Relaxed structures from a DFT study of these cases:
- perovskite SrTiO3 with 4 Zr for Ti in 8 formula units; one quasi-random cell, stress-free
- perovskite SrZrO3; stress-free

They can include metastable forms, forms that only their symmetry keeps from distorting, and reference structures, such as a clean host or a free molecule. Many lattices were held, and may come from another functional. Learned potentials proposed many of the starting structures, and made any amorphous part.

A crystal, started in the perovskite structure (24 O, 8 Sr, 4 Ti and 4 Zr atoms), loosely relaxed in PBEsol with the lattice free:
40
Lattice="8.0103 -0.0107 0.0062 -0.0106 8.0164 0.0084 0.0062 0.0084 7.9637" pbc="T T T"
Sr 3.882 0.082 0.041
O 1.927 1.918 0.015
Sr 0.02 0.005 0.139
O 6.107 1.621 0.103
Sr 0.052 3.881 0.086
O 5.617 6.331 0.052
O 0.017 5.84 1.616
O 5.856 3.892 1.702
O 1.889 0.021 2.017
O 4.049 1.781 1.969
Ti 5.899 1.951 2.037
O 2.219 3.886 1.992
Zr 2.009 5.959 2.046
Zr 6.008 5.969 2.048
Ti 1.907 1.97 2.109
O 0.074 2.145 2.092
O 6.24 0.034 2.338
O 4.009 6.112 2.48
Sr 3.92 0.068 4.015
O 2.099 1.969 3.996
O 5.942 2.305 3.956
Sr 3.935 3.919 3.977
O 6.418 5.628 4.034
Sr 0.071 3.855 4.088
O 1.656 5.919 4.095
Sr 0.032 7.961 4.107
O 5.838 7.966 5.605
O 3.936 5.709 5.717
O 0.081 1.744 5.896
Zr 6.011 1.944 6.019
O 1.815 3.89 6.044
Zr 5.992 5.963 6.028
Ti 2.004 6.08 6.035
O 2.199 7.931 5.979
Ti 1.984 2.052 6.09
O 3.942 2.097 6.095
O 6.214 3.946 6.393
O 0.083 6.17 6.352
Sr 3.958 3.97 7.942
O 2.371 5.967 7.945

A crystal, started in the perovskite structure (Sr2TiZrO6), relaxed in r2SCAN+rVV10 with the lattice free:
{"group": "Cc", "cell": {"a": 11.35, "b": 11.38, "c": 7.967, "beta": 90.12}, "sites": [["O", "4a", 0.0201, 0.2248, 0.011], ["O", "4a", 0.1122, 0.1221, 0.2945], ["O", "4a", 0.1233, 0.3848, 0.762], ["O", "4a", 0.1313, 0.1314, 0.7011], ["O", "4a", 0.1366, 0.3715, 0.2474], ["O", "4a", 0.2508, 0.4942, 0.5051], ["O", "4a", 0.2539, 0.0467, 0.0012], ["O", "4a", 0.3678, 0.364, 0.7571], ["O", "4a", 0.368, 0.1336, 0.3042], ["O", "4a", 0.3795, 0.3898, 0.2474], ["O", "4a", 0.3908, 0.1189, 0.7111], ["O", "4a", 0.4826, 0.2252, 0.9943], ["Sr", "4a", 0.0007, 0.4983, 0.4914], ["Sr", "4a", 0.2442, 0.2599, 0.4991], ["Sr", "4a", 0.247, 0.2633, 0.9994], ["Sr", "4a", 0.4902, 0.4995, 0.0046], ["Ti", "4a", 0.2426, 0.4946, 0.2435], ["Ti", "4a", 0.4905, 0.2552, 0.7503], ["Zr", "4a", 0.2482, 0.0016, 0.251], ["Zr", "4a", 0.4985, 0.2511, 0.2522]]}

A crystal, started in the perovskite structure (Sr2TiZrO6), relaxed in LDA with the lattice free:
{"group": "Cc", "cell": {"a": 11.217, "b": 11.254, "c": 7.878, "beta": 90.17}, "sites": [["O", "4a", 0.0225, 0.2229, 0.0112], ["O", "4a", 0.1102, 0.1198, 0.2967], ["O", "4a", 0.1211, 0.3864, 0.7616], ["O", "4a", 0.1332, 0.1329, 0.698], ["O", "4a", 0.1379, 0.3685, 0.2484], ["O", "4a", 0.2506, 0.495, 0.5039], ["O", "4a", 0.2566, 0.0496, 0.0013], ["O", "4a", 0.365, 0.3625, 0.755], ["O", "4a", 0.3663, 0.1356, 0.3093], ["O", "4a", 0.3815, 0.3922, 0.2482], ["O", "4a", 0.3938, 0.1162, 0.7101], ["O", "4a", 0.4811, 0.2252, 0.9942], ["Sr", "4a", 0.2431, 0.2609, 0.4988], ["Sr", "4a", 0.2469, 0.2649, 0.9984], ["Sr", "4a", 0.4896, 0.4997, 0.0063], ["Sr", "4a", 0.4996, 0.0031, 0.9886], ["Ti", "4a", 0.2427, 0.4949, 0.2444], ["Ti", "4a", 0.4908, 0.2545, 0.7496], ["Zr", "4a", 0.2481, 0.0019, 0.251], ["Zr", "4a", 0.4982, 0.2514, 0.2525]]}

A crystal, started in the perovskite structure (Sr2TiZrO6), loosely relaxed in PBEsol with the lattice free:
{"group": "Cc", "cell": {"a": 11.336, "b": 11.362, "c": 7.936, "beta": 90.17}, "sites": [["O", "4a", 0.02, 0.222, 0.0082], ["O", "4a", 0.1148, 0.1244, 0.2954], ["O", "4a", 0.1258, 0.3817, 0.7596], ["O", "4a", 0.1279, 0.1277, 0.6962], ["O", "4a", 0.1332, 0.3739, 0.2392], ["O", "4a", 0.2509, 0.4902, 0.4966], ["O", "4a", 0.2559, 0.0486, 0], ["O", "4a", 0.3701, 0.3669, 0.7579], ["O", "4a", 0.3705, 0.1313, 0.3045], ["O", "4a", 0.3766, 0.3868, 0.2365], ["O", "4a", 0.3869, 0.1223, 0.7058], ["O", "4a", 0.4838, 0.2222, 0.9916], ["Sr", "4a", 0.0003, 0.4998, 0.4952], ["Sr", "4a", 0.2436, 0.2581, 0.5004], ["Sr", "4a", 0.2472, 0.2644, 0.0012], ["Sr", "4a", 0.489, 0.4992, 0.0025], ["Ti", "4a", 0.242, 0.4939, 0.2556], ["Ti", "4a", 0.4899, 0.2553, 0.7496], ["Zr", "4a", 0.2477, 0.0018, 0.2504], ["Zr", "4a", 0.4986, 0.2513, 0.2509]]}
